Relaxed surfaces of TlInSeS (R3m)

Miller indices refer to the conventional cell with roughly a = 3.9 Å, c = 22.4 Å. A slab's termination, or an adsorbate's site, needn't be the most stable one. Unless it was free, the lattice is the bulk crystal's, which may come from another functional.

A (0001) slab (4 In, 4 S, 4 Se and 4 Tl atoms), relaxed in r2SCAN+rVV10 with the first 6 atoms held:
16
Lattice="3.9325 0 0 0 6.8113 0 0 0 29.465" pbc="T T F"
Se 0 0 12.392
Se 1.966 3.406 12.392
Tl 0 2.27 14.733
Tl 1.966 5.676 14.733
S 1.966 1.135 16.96
S 0 4.541 16.96
Tl 0 0.044 7.537
S 0 2.257 9.436
S 1.966 5.705 9.405
In 1.966 1.159 10.82
In 0 4.524 10.858
In 1.966 3.413 18.32
In 0 6.796 18.429
Se 0 2.282 19.946
Se 1.966 5.653 19.926
Tl 1.966 1.106 21.898

A (11-20) slab (7 In, 7 S, 7 Se and 7 Tl atoms), relaxed in r2SCAN+rVV10:
28
Lattice="6.8113 0 0 2.2704 7.5325 0 0 0 26.1975" pbc="T T F"
Se 6.551 4.867 6.87
Tl 0.161 0.248 7.036
S 2.457 2.246 7.224
In 4.474 3.607 7.621
Tl 5.802 7.331 8.882
In 7.885 3.665 8.958
Se 3.209 5.395 9.105
S 5.767 2.088 9.242
S 2.315 2.265 11.074
Se 6.748 5.111 11.09
Tl 0.062 0.025 11.205
In 4.521 3.603 11.213
S 5.683 2.182 13.099
In 1.147 3.59 13.099
Se 3.37 5.188 13.099
Tl 5.683 7.531 13.099
Tl 0.062 0.025 14.992
In 4.521 3.603 14.984
S 2.315 2.265 15.124
Se 6.748 5.111 15.107
S 5.767 2.088 16.955
Se 3.209 5.395 17.092
In 7.885 3.665 17.24
Tl 5.802 7.331 17.315
In 4.474 3.607 18.577
S 2.457 2.246 18.973
Tl 0.161 0.248 19.162
Se 6.551 4.867 19.328

A (0001) slab (2 In, 2 S, 2 Se and 2 Tl atoms), relaxed in r2SCAN+rVV10 with the first 3 atoms held:
8
Lattice="3.9325 0 0 -1.9663 3.4057 0 0 0 27.1242" pbc="T T F"
In 1.966 1.135 10.842
Se 0 0 12.392
Tl 0 2.27 14.733
Tl 0 0 7.36
S 0 2.27 9.208
S 1.966 1.135 16.574
In 0 0 18.238
Se 0 2.27 19.608

A (10-14) slab (5 In, 5 S, 5 Se and 5 Tl atoms), relaxed in r2SCAN+rVV10 with the first 4 atoms held:
20
Lattice="3.9325 0 0 0 8.7954 0 0 0 26.4807" pbc="T T F"
S 0 0.715 13.033
Tl 1.966 7.016 13.211
In 1.966 2.512 13.275
Se 0 4.426 13.447
Tl 1.966 3.294 7.259
S 0 5.925 7.273
Se 0 0.697 7.505
In 1.966 7.554 7.703
In 0 0.773 10.309
Tl 0 5.254 10.263
S 1.966 7.766 10.257
Se 1.966 2.671 10.418
S 1.966 2.496 16.025
In 0 4.256 16.204
Se 1.966 6.232 16.216
Tl 0 8.773 16.329
S 0 4.371 18.84
In 1.966 6.26 18.855
Tl 1.966 1.975 19.135
Se 0 7.932 19.513

A (10-17) slab (14 In, 14 S, 14 Se and 14 Tl atoms), relaxed in r2SCAN+rVV10 with the first 26 atoms held:
56
Lattice="7.865 0 0 -1.9663 10.9493 0 0 0 30.8004" pbc="T T F"
Tl 0 4.927 11.886
Tl 3.933 4.927 11.886
Se 1.966 2.493 12.804
Se 5.899 2.493 12.804
In 0 0.602 13.148
In 3.933 0.602 13.148
S 0 9.755 13.393
S 3.933 9.755 13.393
Tl 1.966 7.398 14.229
Tl 5.899 7.398 14.229
Se 0 4.964 15.147
Se 3.933 4.964 15.147
In 1.966 3.074 15.491
In 5.899 3.074 15.491
S 0 1.277 15.736
S 3.933 1.277 15.736
Tl 0 9.87 16.572
Tl 3.933 9.87 16.572
Se 1.966 7.436 17.49
Se 5.899 7.436 17.49
In 0 5.546 17.834
In 3.933 5.546 17.834
S 1.966 3.749 18.079
S 5.899 3.749 18.079
Tl 0 1.393 18.915
Tl 3.933 1.393 18.915
Tl 5.899 10.487 7.367
Se -0.009 8.324 8.124
Se 3.944 8.309 8.115
S 0 4.816 8.756
S 3.933 4.812 8.772
In 1.965 6.483 8.791
In 5.904 6.531 8.796
Tl 1.988 2.445 9.484
Tl 5.877 2.424 9.521
Se -0.003 0.023 10.405
Se 3.935 0.023 10.431
In 0.015 9.109 10.794
In 3.917 9.106 10.787
S 1.968 7.329 11.201
S 5.898 7.345 11.227
Se 0 9.9 19.603
Se 3.933 9.892 19.659
In 1.984 7.986 20.17
In 5.88 7.978 20.166
S 0.007 6.218 20.446
S 3.927 6.193 20.412
Tl 1.988 3.871 21.248
Tl 5.881 3.84 21.283
In -0.006 10.601 22.142
In 3.932 10.614 22.19
Se 3.934 1.472 22.342
Se -0.004 1.449 22.402
S 1.921 8.827 22.646
S 5.939 8.798 22.634
Tl -0.002 6.755 23.439
